Relaxed surfaces of Ca2Ge3O8 (C2/m)

Miller indices refer to the conventional cell with roughly a = 11.1 Å, b = 5.9 Å, c = 5.0 Å, beta = 109.8°. A slab's termination, or an adsorbate's site, needn't be the most stable one. Unless it was free, the lattice is the bulk crystal's, which may come from another functional.

A (31-1) slab (8 Ca, 12 Ge and 32 O atoms), relaxed in r2SCAN:
52
Lattice="6.707 0 0 0.3779 7.6573 0 0 0 26.0637" pbc="T T F"
O 6.153 6.885 7.515
O 3.319 6.302 7.612
O 2.925 1.284 7.901
Ge 4.627 7.528 8.119
Ca 0.704 0.637 8.469
Ca 6.734 5.061 8.649
O 5.204 1.437 8.735
Ge 3.785 2.557 8.848
O 2.162 3.811 8.937
O 4.64 4.149 8.958
Ge 3.209 5.456 9.209
O 1.66 6.426 9.708
O 4.496 6.683 9.788
O 0.739 1.822 10.488
O 3.456 2.346 10.603
Ge 1.837 3.253 10.893
O 0.47 4.519 10.985
O 2.947 4.848 11.228
Ca 4.226 0.439 11.572
Ca 5.087 3.897 11.566
Ge 1.491 6.035 11.553
O 6.7 7.151 11.883
O 2.452 7.567 12.103
Ge 0.664 1.148 12.226
O 1.793 2.566 12.628
O 5.772 2.026 12.661
O 5.292 5.091 13.435
O 1.313 5.631 13.402
Ge 6.421 6.509 13.838
O 4.633 0.09 13.96
O 0.385 0.506 14.181
Ge 5.594 1.622 14.511
Ca 1.998 3.76 14.497
Ca 2.859 7.218 14.492
O 4.138 2.81 14.836
O 6.615 3.139 15.079
Ge 5.247 4.405 15.171
O 3.629 5.311 15.46
O 6.346 5.836 15.576
O 2.589 0.974 16.276
O 5.425 1.231 16.356
Ge 3.876 2.201 16.855
O 2.445 3.508 17.106
O 4.923 3.846 17.127
Ge 3.3 5.1 17.216
O 1.881 6.22 17.329
Ca 0.351 2.597 17.415
Ca 6.38 7.02 17.594
Ge 2.458 0.129 17.944
O 4.16 6.373 18.163
O 0.931 0.772 18.549
O 3.766 1.355 18.452

A (22-1) slab (10 Ca, 15 Ge and 40 O atoms), relaxed in r2SCAN:
65
Lattice="6.2995 0 0 -0.5546 9.9188 0 0 0 26.0659" pbc="T T F"
O 2.477 1.169 7.088
O 4.38 4.057 7.476
O -0.133 9.033 7.455
Ca 0.319 4.334 7.568
Ge 1.133 0.676 7.975
O 3.39 7.202 8.111
O 5.648 6.31 8.222
Ge 3.88 5.457 8.384
Ge 5.006 8.038 8.415
Ca 4.079 1.919 8.471
O 0.202 2.158 8.49
O 2.044 5.045 8.745
O 4.018 9.498 9.065
O 1.511 0.369 9.73
Ca 1.895 8.127 9.72
O 2.621 2.757 10.124
O 4.078 5.066 10.159
O 5.697 8.053 10.151
Ge 0.921 1.98 10.442
Ge 2.334 4.572 10.502
O 5.481 1.342 10.821
Ge 4.724 9.467 10.802
O 0.498 3.802 10.965
O 1.784 6.251 11.189
Ca 5.705 6.042 11.306
O 3.078 9.068 11.472
O 1.41 1.786 12.234
Ca 3.794 2.094 12.276
O 2.652 4.226 12.437
O 5.309 9.072 12.558
O 3.985 6.736 12.784
Ge 0.864 3.476 12.898
Ge 2.251 6.017 13.033
Ge 3.637 8.558 13.167
O 0.516 5.298 13.282
O 5.492 2.962 13.508
O 1.85 7.808 13.629
Ca 1.262 0.021 13.79
O 3.645 0.329 13.832
O 1.423 2.966 14.593
Ca 5.095 5.992 14.76
O 2.717 5.783 14.877
O 4.003 8.232 15.1
O 5.874 0.774 15.245
Ge 6.077 2.567 15.263
Ge 4.135 0.135 15.624
Ge 2.168 7.462 15.564
O 5.103 3.981 15.915
O 0.423 6.968 15.907
O 1.88 9.277 15.942
O 3.545 1.746 16.336
Ca 2.606 3.906 16.346
O 0.483 2.536 17.001
O 2.457 6.989 17.321
Ca 0.977 0.196 17.595
O 4.299 9.876 17.576
Ge 5.795 3.996 17.651
Ge 0.621 6.577 17.682
O 5.152 5.723 17.844
O 1.111 4.832 17.955
Ge 3.922 1.439 18.091
Ca 4.183 7.7 18.498
O 4.634 3 18.611
O 0.121 7.976 18.59
O 2.579 0.946 18.977

A (110) slab (6 Ca, 9 Ge and 24 O atoms), relaxed in r2SCAN:
39
Lattice="4.9197 0 0 -1.9212 5.9994 0 0 0 29.3183" pbc="T T F"
O 3.748 3.327 7.12
O 1.439 0.141 7.748
Ca 0.621 2.303 7.907
Ge -1.487 4.686 8.084
O 1.697 4.535 8.544
O 3.881 1.199 9.225
Ge 0.616 5.934 9.37
O -0.705 4.623 9.743
O 1.432 1.341 10.118
Ca 2.417 3.368 10.841
Ge -0.158 0.9 10.879
O 1.554 5.577 11.034
O -0.659 2.443 11.683
O 0.555 0.466 12.588
O 1.56 3.112 13
Ca 0.608 5.391 13.162
Ge 0.029 2.078 13.362
O 3.379 1.334 14.071
O -0.842 3.786 14.189
Ge 2.46 2.881 14.659
O 0.842 1.977 15.129
O 1.541 4.429 15.247
Ge -0.029 3.684 15.956
Ca 4.312 0.372 16.157
O 3.359 2.651 16.318
O -0.555 5.297 16.73
O 0.659 3.32 17.635
O 3.366 0.185 18.284
Ge 0.158 4.863 18.439
Ca 2.503 2.395 18.478
O 3.488 4.421 19.2
O 0.705 1.14 19.575
Ge 2.382 5.828 19.948
O 1.039 4.564 20.093
O 3.223 1.228 20.774
Ge 1.487 1.077 21.234
Ca -0.621 3.46 21.411
O -1.439 5.622 21.57
O 1.172 2.436 22.198

A (021) slab (10 Ca, 15 Ge and 40 O atoms), relaxed in r2SCAN:
65
Lattice="6.707 0 0 -0.2694 9.0949 0 0 0 27.2283" pbc="T T F"
O 4.588 5.742 7.65
O 1.076 7.4 7.64
O 5.004 2.988 7.723
O 0.502 1.139 8.045
Ca 3.348 7.549 8.08
Ge 4 4.304 8.413
Ca 0.235 5.347 8.541
Ge 0.295 8.518 8.729
Ge 5.667 1.711 8.813
O 2.322 4.131 8.803
O 5.16 8.867 8.981
O 4.229 1.84 10.013
O 1.558 9.026 9.982
O 6.523 2.704 10.088
O 4.785 4.665 10.093
O 0.083 6.999 10.083
O 2.954 6.801 10.18
Ca 1.981 2.209 10.36
Ge 1.46 7.591 11.137
Ge 5.092 2.988 11.233
Ge 3.462 5.417 11.23
Ca 4.761 8.579 11.367
O 3.366 3.691 11.796
O 1.882 5.939 12.239
O 5.161 1.539 12.431
O 4.391 6.37 12.415
O 0.153 8.192 12.357
O 6.149 3.812 12.535
O 2.657 8.402 12.503
O 1.269 1.672 12.72
Ca 6.474 5.982 13.276
Ge 6.417 2.27 13.543
Ge 1.208 9.088 13.614
Ge 2.976 6.812 13.686
Ca 2.919 3.1 13.952
O 1.417 7.409 14.508
O 0.029 0.68 14.725
O 3.244 5.269 14.694
O 5.001 2.712 14.813
O 4.231 7.543 14.797
O 2.533 0.89 14.871
O 0.804 3.143 14.99
O 6.027 5.39 15.433
Ca 4.632 0.503 15.862
Ge 5.931 3.665 15.998
Ge 4.301 6.094 15.995
Ge 1.226 1.491 16.091
Ca 0.705 6.872 16.869
O 6.438 2.281 17.048
O 2.603 2.083 17.145
O 4.608 4.417 17.135
O 2.87 6.377 17.14
O 1.128 0.056 17.246
O 5.164 7.242 17.215
O 4.233 0.214 18.247
O 0.364 4.95 18.425
Ge 3.725 7.371 18.416
Ge 2.391 0.564 18.5
Ca 2.451 3.735 18.687
Ge 5.393 4.778 18.815
Ca 6.045 1.533 19.148
O 2.184 7.943 19.183
O 4.389 6.094 19.506
O 1.61 1.682 19.589
O 4.805 3.339 19.579
